Relaxed structures: P63mc GaN(11-20) on Pmc21 InGaN2(010) [wurtzite (10-10)]

2 cells of GaN(11-20) on 3 of InGaN2(010), with [1-100] along [001]; the film is strained by −1.1% and −3.3% in the plane and +1.6% along its normal. The learned potential PET-MAD placed the film on the substrate, for up to three pairs of terminations. DFT then relaxed up to 6 Å on each side of the interface, with the rest of the substrate held and the rest of the film rigid, and the same atoms of each slab alone.

The strained slab of P63mc GaN(11-20) alone (48 Ga and 48 N atoms), relaxed in r2SCAN+rVV10:
96
Lattice="0 5.4497 0 -10.0234 0 0 0 0 32" pbc="T T F"
N -8.559 0.132 7.095
N -3.547 0.132 7.095
N -6.053 3.672 7.095
N -1.041 3.672 7.095
Ga -7.857 3.881 7.313
Ga -2.845 3.881 7.313
Ga -5.351 5.373 7.312
Ga -0.339 5.372 7.312
Ga -7.976 1.002 8.696
N -6.058 0.98 8.739
Ga -2.964 1.002 8.696
N -1.046 0.98 8.739
N -8.564 2.824 8.739
Ga -5.47 2.802 8.696
N -3.552 2.823 8.739
Ga -0.458 2.802 8.696
N -8.554 0.108 10.346
N -3.542 0.108 10.346
N -6.048 3.696 10.346
N -1.037 3.696 10.346
Ga -5.464 0.083 10.366
Ga -0.452 0.083 10.366
Ga -7.97 3.72 10.366
Ga -2.958 3.72 10.366
Ga -7.974 0.989 11.959
N -6.054 0.981 11.964
Ga -2.963 0.989 11.959
N -1.042 0.981 11.964
N -8.56 2.823 11.964
Ga -5.469 2.815 11.959
N -3.548 2.823 11.964
Ga -0.457 2.815 11.959
N -8.558 0.1 13.573
Ga -5.469 0.091 13.573
N -3.546 0.1 13.573
Ga -0.458 0.091 13.573
Ga -7.976 3.713 13.573
N -6.052 3.704 13.573
Ga -2.964 3.713 13.573
N -1.04 3.704 13.573
Ga -7.976 0.988 15.189
N -6.052 0.979 15.189
Ga -2.964 0.988 15.189
N -1.04 0.979 15.189
N -8.558 2.825 15.189
Ga -5.469 2.816 15.189
N -3.546 2.825 15.189
Ga -0.458 2.816 15.189
N -8.558 0.1 16.805
Ga -5.469 0.091 16.805
N -3.546 0.1 16.805
Ga -0.458 0.091 16.805
Ga -7.976 3.713 16.805
N -6.052 3.704 16.805
Ga -2.964 3.713 16.805
N -1.04 3.704 16.805
Ga -7.976 0.988 18.421
N -6.052 0.979 18.421
Ga -2.964 0.988 18.421
N -1.04 0.979 18.421
N -8.558 2.825 18.421
Ga -5.469 2.816 18.421
N -3.546 2.825 18.421
Ga -0.458 2.816 18.421
N -8.558 0.1 20.037
Ga -5.469 0.091 20.037
N -3.546 0.1 20.037
Ga -0.458 0.091 20.037
Ga -7.976 3.713 20.037
N -6.052 3.704 20.037
Ga -2.964 3.713 20.037
N -1.04 3.704 20.037
Ga -7.967 0.995 21.629
Ga -2.955 0.995 21.629
Ga -5.461 2.809 21.629
Ga -0.45 2.809 21.629
N -6.044 0.971 21.656
N -1.032 0.971 21.656
N -8.55 2.832 21.656
N -3.538 2.832 21.656
N -8.559 0.101 23.26
Ga -5.464 0.074 23.301
N -3.547 0.101 23.26
Ga -0.453 0.074 23.301
Ga -7.97 3.729 23.302
N -6.051 3.701 23.26
Ga -2.958 3.729 23.302
N -1.039 3.701 23.26
Ga -7.848 1.167 24.67
Ga -2.836 1.167 24.67
Ga -5.341 2.636 24.671
Ga -0.33 2.636 24.671
N -6.049 0.94 24.908
N -1.037 0.94 24.908
N -8.555 2.863 24.909
N -3.543 2.863 24.909

The interface (72 Ga, 24 In and 96 N atoms), relaxed in r2SCAN+rVV10:
192
Lattice="0 5.4497 0 -10.0234 0 0 0 0 56" pbc="T T F"
N -10.022 3.218 7.516
N -6.681 3.218 7.516
N -3.34 3.218 7.516
In -6.683 5.247 7.742
In -3.342 5.247 7.742
In -0.001 5.247 7.742
Ga -8.351 2.714 8.355
Ga -5.01 2.714 8.355
Ga -1.669 2.714 8.355
N -8.354 0.776 8.557
N -5.013 0.776 8.557
N -1.672 0.776 8.557
N -8.353 3.503 10.208
N -5.012 3.503 10.208
N -1.671 3.503 10.208
Ga -8.353 5.433 10.38
Ga -5.011 5.433 10.38
Ga -1.67 5.433 10.38
N -6.682 0.567 11.232
N -3.341 0.567 11.232
N 0 0.567 11.232
In -6.682 2.741 11.278
In -3.341 2.741 11.278
In 0 2.741 11.278
In -6.682 5.449 13.314
In -3.341 5.449 13.314
In 0 5.449 13.314
N -6.682 3.278 13.38
N -3.341 3.278 13.38
N 0 3.278 13.38
Ga -8.353 2.717 14.289
Ga -5.012 2.717 14.289
Ga -1.671 2.717 14.289
N -8.353 0.774 14.387
N -5.012 0.774 14.387
N -1.671 0.774 14.387
N -8.353 3.499 16.065
N -5.012 3.499 16.065
N -1.671 3.499 16.065
Ga -8.353 5.442 16.164
Ga -5.012 5.442 16.164
Ga -1.671 5.442 16.164
N -6.682 0.553 17.073
N -3.341 0.553 17.073
N 0 0.553 17.073
In -6.682 2.724 17.139
In -3.341 2.724 17.139
In 0 2.724 17.139
N -6.682 3.278 19.228
N -3.341 3.278 19.228
N 0 3.278 19.228
In -6.682 5.449 19.162
In -3.341 5.449 19.162
In 0 5.449 19.162
Ga -8.353 2.717 20.137
Ga -5.012 2.717 20.137
Ga -1.671 2.717 20.137
N -8.353 0.774 20.236
N -5.012 0.774 20.236
N -1.671 0.774 20.236
N -8.353 3.499 21.914
N -5.012 3.499 21.914
N -1.671 3.499 21.914
Ga -8.353 5.442 22.012
Ga -5.012 5.442 22.012
Ga -1.671 5.442 22.012
N -6.682 0.553 22.921
N -3.341 0.553 22.921
N 0 0.553 22.921
In -6.682 2.724 22.987
In -3.341 2.724 22.987
In 0 2.724 22.987
In -3.387 0.012 25.041
N -10.021 3.279 25.025
In -10.005 5.433 24.977
In -6.652 0.021 25.069
N -6.638 3.288 25.074
N -3.402 3.284 25.073
Ga -8.338 2.726 25.907
Ga -1.688 2.718 25.866
N -1.647 0.785 26.02
N -8.383 0.79 26.088
Ga -5.026 2.74 26.086
N -5 0.786 26.258
N -8.363 3.531 27.606
N -1.688 3.513 27.576
Ga -1.634 5.419 27.757
N -5.027 3.539 27.942
Ga -8.373 5.433 27.859
Ga -4.989 0.059 28.129
In -0.047 2.655 28.634
N -3.123 0.591 28.837
N -6.825 0.658 28.812
In -3.218 2.727 28.785
N -0.033 0.468 28.884
In -6.842 2.812 28.881
N -0.314 0.159 30.399
Ga -2.322 0.076 30.558
Ga -6.953 0.112 30.678
N -2.788 3.633 30.732
N -7.593 3.748 30.739
Ga -9.581 3.763 30.728
N -5.102 0.13 30.885
Ga -4.577 3.884 31.18
Ga -9.648 1.058 32.142
N -7.732 0.995 32.241
N -2.634 0.968 32.284
Ga -2.066 2.803 32.306
Ga -4.555 1.011 32.429
Ga -7.154 2.829 32.351
N -0.162 2.907 32.358
N -5.239 2.778 32.501
N -0.155 0.159 33.844
Ga -7.133 0.123 33.901
Ga -2.069 0.094 33.911
N -2.683 3.71 33.931
N -5.203 0.111 34.008
N -7.7 3.735 33.962
Ga -9.613 3.765 33.961
Ga -4.602 3.744 34.053
Ga -9.622 1.02 35.519
N -7.703 1.001 35.537
N -2.668 0.993 35.533
Ga -4.594 1.01 35.579
Ga -7.121 2.835 35.563
N -5.199 2.828 35.604
Ga -2.093 2.835 35.554
N -0.178 2.86 35.56
Ga -7.11 0.12 37.167
N -5.187 0.129 37.167
Ga -2.099 0.12 37.167
N -0.175 0.129 37.167
Ga -9.617 3.742 37.167
N -7.693 3.733 37.167
Ga -4.605 3.742 37.167
N -2.681 3.733 37.167
Ga -9.617 1.017 38.783
N -7.693 1.008 38.783
Ga -4.605 1.017 38.783
N -2.681 1.008 38.783
Ga -7.11 2.845 38.783
Ga -2.099 2.845 38.783
N -5.187 2.853 38.783
N -0.175 2.853 38.783
Ga -7.11 0.12 40.399
N -5.187 0.129 40.4
Ga -2.099 0.12 40.399
N -0.175 0.129 40.4
Ga -9.617 3.742 40.399
N -7.693 3.733 40.399
Ga -4.605 3.742 40.399
N -2.681 3.733 40.399
Ga -9.617 1.017 42.015
N -7.693 1.008 42.015
Ga -4.605 1.017 42.015
N -2.681 1.008 42.015
Ga -7.11 2.845 42.015
Ga -2.099 2.845 42.015
N -5.187 2.853 42.015
N -0.175 2.853 42.015
Ga -7.11 0.12 43.631
N -5.187 0.129 43.632
Ga -2.099 0.12 43.631
N -0.175 0.129 43.632
Ga -9.617 3.742 43.631
N -7.693 3.733 43.631
Ga -4.605 3.742 43.631
N -2.681 3.733 43.631
Ga -9.608 1.024 45.224
Ga -4.596 1.024 45.224
Ga -7.102 2.838 45.223
Ga -2.091 2.838 45.223
N -7.685 1 45.25
N -2.674 1 45.25
N -5.18 2.861 45.251
N -0.168 2.861 45.251
Ga -7.105 0.103 46.896
N -5.188 0.13 46.854
Ga -2.094 0.103 46.896
N -0.176 0.13 46.854
N -7.692 3.73 46.855
N -2.68 3.73 46.855
Ga -9.611 3.758 46.896
Ga -4.599 3.758 46.896
Ga -9.489 1.195 48.264
Ga -4.477 1.195 48.264
Ga -6.982 2.665 48.266
Ga -1.971 2.665 48.266
N -7.69 0.969 48.502
N -2.678 0.969 48.502
N -5.184 2.891 48.503
N -0.172 2.891 48.503
